Relaxed structures: P4mm BaTiO3(100) on Pm-3m BaSnO3(100)

1 cell of BaTiO3(100) on 1 of BaSnO3(100), with [001] along [010]; the film is strained by +3.7% and +2.1% in the plane and −1.6% along its normal. The learned potential PET-MAD placed the film on the substrate, for up to three pairs of terminations. DFT then relaxed up to 6 Å on each side of the interface, with the rest of the substrate held and the rest of the film rigid, and the same atoms of each slab alone.

The interface (10 Ba, 30 O, 5 Sn and 5 Ti atoms), relaxed in r2SCAN+rVV10:
50
Lattice="4.1233 0 0 0 4.1233 0 0 0 51.2" pbc="T T F"
Sn 2.06 2.06 6.62
O 4.122 2.059 6.601
O 2.064 4.122 6.601
O 2.062 2.061 8.646
Ba 4.122 4.12 8.592
O 0.001 2.061 10.702
Sn 2.062 2.06 10.708
O 2.064 4.122 10.703
Ba 0 0 12.762
O 2.062 2.062 12.762
O 2.062 0 14.824
O 0 2.062 14.824
Sn 2.062 2.062 14.824
Ba 0 0 16.886
O 2.062 2.062 16.886
O 2.062 0 18.947
O 0 2.062 18.947
Sn 2.062 2.062 18.947
Ba 0 0 21.003
O 2.061 2.063 21.005
O 2.066 0.001 23.062
Sn 2.063 2.06 23.065
O 4.123 2.058 23.062
O 2.031 2.093 25.134
Ba 0.032 4.092 25.104
O 2.06 0.089 27.073
Ti 2.194 1.929 27.075
O 4.035 2.063 27.072
O 2.017 2.107 29.023
Ba 0.064 4.06 29.019
O 2.065 0.089 30.973
Ti 2.197 1.927 30.975
O 4.036 2.061 30.974
O 2.016 2.105 32.922
Ba 0.064 4.063 32.92
O 2.06 0.095 34.878
Ti 2.196 1.924 34.876
O 4.031 2.083 34.877
O 2.016 2.105 36.834
Ba 0.064 4.063 36.832
O 2.06 0.095 38.79
Ti 2.196 1.924 38.788
O 4.031 2.083 38.789
O 2.013 2.11 40.728
Ba 0.066 4.057 40.719
O 2.073 0.066 42.715
Ti 2.183 1.941 42.73
O 4.058 2.051 42.715
Ba 0.089 4.04 44.522
O 2.002 2.119 44.591

The strained slab of P4mm BaTiO3(100) alone (5 Ba, 15 O and 5 Ti atoms), relaxed in r2SCAN+rVV10:
25
Lattice="4.1233 0 0 0 4.1233 0 0 0 30.72" pbc="T T F"
O 2.008 0.162 6.605
O 3.965 2.119 6.605
Ti 2.179 1.948 6.711
Ba 0.041 4.086 8.454
O 2.006 2.121 8.555
O 2.053 0.104 10.508
Ti 2.196 1.932 10.526
O 4.022 2.075 10.508
O 2.009 2.115 12.455
Ba 0.057 4.073 12.452
O 2.053 0.105 14.41
Ti 2.189 1.934 14.408
O 4.024 2.093 14.41
O 2.009 2.115 16.366
Ba 0.057 4.073 16.364
O 2.053 0.105 18.322
Ti 2.189 1.934 18.32
O 4.024 2.093 18.322
O 2.006 2.119 20.26
Ba 0.059 4.067 20.251
O 2.066 0.076 22.247
O 4.051 2.06 22.247
Ti 2.175 1.951 22.262
O 1.995 2.129 24.123
Ba 0.081 4.05 24.054

The interface (10 Ba, 30 O, 5 Sn and 5 Ti atoms), relaxed in r2SCAN+rVV10:
50
Lattice="4.1233 0 0 0 4.1233 0 0 0 51.2" pbc="T T F"
O 2.059 2.06 6.518
Ba 0.001 4.122 6.642
O 0 2.06 8.579
Sn 2.061 2.059 8.557
O 2.062 4.122 8.579
O 2.061 2.062 10.628
Ba 4.121 4.12 10.657
O 2.062 0 12.691
O 0 2.062 12.691
Sn 2.062 2.062 12.691
Ba 0 0 14.753
O 2.062 2.062 14.753
O 2.062 0 16.814
O 0 2.062 16.814
Sn 2.062 2.062 16.814
Ba 0 0 18.876
O 2.062 2.062 18.876
O 2.062 0 20.933
O 0 2.062 20.933
Sn 2.062 2.062 20.935
Ba 0 0.001 22.991
O 2.061 2.064 22.992
O 2.066 0.002 25.05
O 0 2.059 25.05
Sn 2.064 2.061 25.051
O 2.032 2.094 27.121
Ba 0.033 4.093 27.092
O 2.062 0.091 29.06
Ti 2.195 1.931 29.061
O 4.036 2.066 29.06
O 2.018 2.107 31.009
Ba 0.066 4.062 31.007
O 2.063 0.095 32.961
Ti 2.2 1.924 32.959
O 4.034 2.083 32.961
O 2.02 2.104 34.917
Ba 0.068 4.062 34.915
O 2.063 0.095 36.873
Ti 2.2 1.924 36.871
O 4.034 2.083 36.873
O 2.02 2.104 38.83
Ba 0.068 4.062 38.827
O 2.061 0.098 40.774
Ti 2.207 1.919 40.758
O 4.029 2.067 40.775
O 2.018 2.109 42.725
Ba 0.058 4.067 42.83
Ti 2.193 1.934 44.573
O 2.022 0.151 44.685
O 3.976 2.104 44.686

The strained slab of P4mm BaTiO3(100) alone (5 Ba, 15 O and 5 Ti atoms), relaxed in r2SCAN+rVV10:
25
Lattice="4.1233 0 0 0 4.1233 0 0 0 30.72" pbc="T T F"
O 2.009 2.121 6.591
Ba 0.08 4.051 6.665
O 2.073 0.072 8.473
Ti 2.182 1.949 8.454
O 4.059 2.059 8.472
O 2.017 2.113 10.455
Ba 0.063 4.068 10.476
O 2.061 0.101 12.4
Ti 2.198 1.931 12.398
O 4.032 2.089 12.4
O 2.018 2.111 14.357
Ba 0.065 4.069 14.354
O 2.061 0.101 16.312
Ti 2.198 1.931 16.31
O 4.032 2.089 16.312
O 2.018 2.111 18.268
Ba 0.065 4.069 18.266
O 2.058 0.105 20.213
Ti 2.204 1.926 20.197
O 4.027 2.074 20.214
O 2.016 2.116 22.164
Ba 0.056 4.074 22.268
Ti 2.19 1.941 24.012
O 2.02 0.158 24.124
O 3.973 2.111 24.125

The interface (10 Ba, 30 O, 5 Sn and 5 Ti atoms), relaxed in r2SCAN+rVV10:
50
Lattice="4.1233 0 0 0 4.1233 0 0 0 51.84" pbc="T T F"
O 2.059 2.06 6.788
Ba 0.001 4.122 6.912
O 0 2.06 8.848
Sn 2.061 2.059 8.826
O 2.062 4.122 8.848
O 2.061 2.062 10.897
Ba 4.121 4.12 10.926
O 2.062 0 12.961
O 0 2.062 12.961
Sn 2.062 2.062 12.961
Ba 0 0 15.022
O 2.062 2.062 15.022
O 2.062 0 17.084
O 0 2.062 17.084
Sn 2.062 2.062 17.084
Ba 0 0 19.145
O 2.062 2.062 19.145
O 2.062 0.002 21.18
O 0.001 2.063 21.228
Sn 2.062 2.064 21.202
Ba 0.001 0.009 23.277
O 2.062 2.061 23.265
O 2.064 0 25.08
Sn 2.064 2.085 25.307
O 0 2.014 25.586
O 2.06 1.925 27.408
Ti 0.017 1.677 27.573
O 0.013 4.073 27.674
Ba 2.092 3.863 29.425
O 4.097 1.948 29.475
Ti 0.135 1.743 31.434
O 1.974 1.884 31.416
O 4.123 4.04 31.432
O 4.079 1.928 33.373
Ba 2.126 3.886 33.371
Ti 0.135 1.748 35.327
O 1.97 1.906 35.328
O 4.122 4.042 35.329
O 4.079 1.928 37.285
Ba 2.126 3.886 37.283
Ti 0.135 1.748 39.239
O 1.97 1.906 39.24
O 4.122 4.042 39.241
O 4.075 1.933 41.179
Ba 2.128 3.88 41.169
Ti 0.122 1.764 43.181
O 1.997 1.874 43.166
O 0.012 4.013 43.166
O 4.064 1.942 45.042
Ba 2.151 3.863 44.972
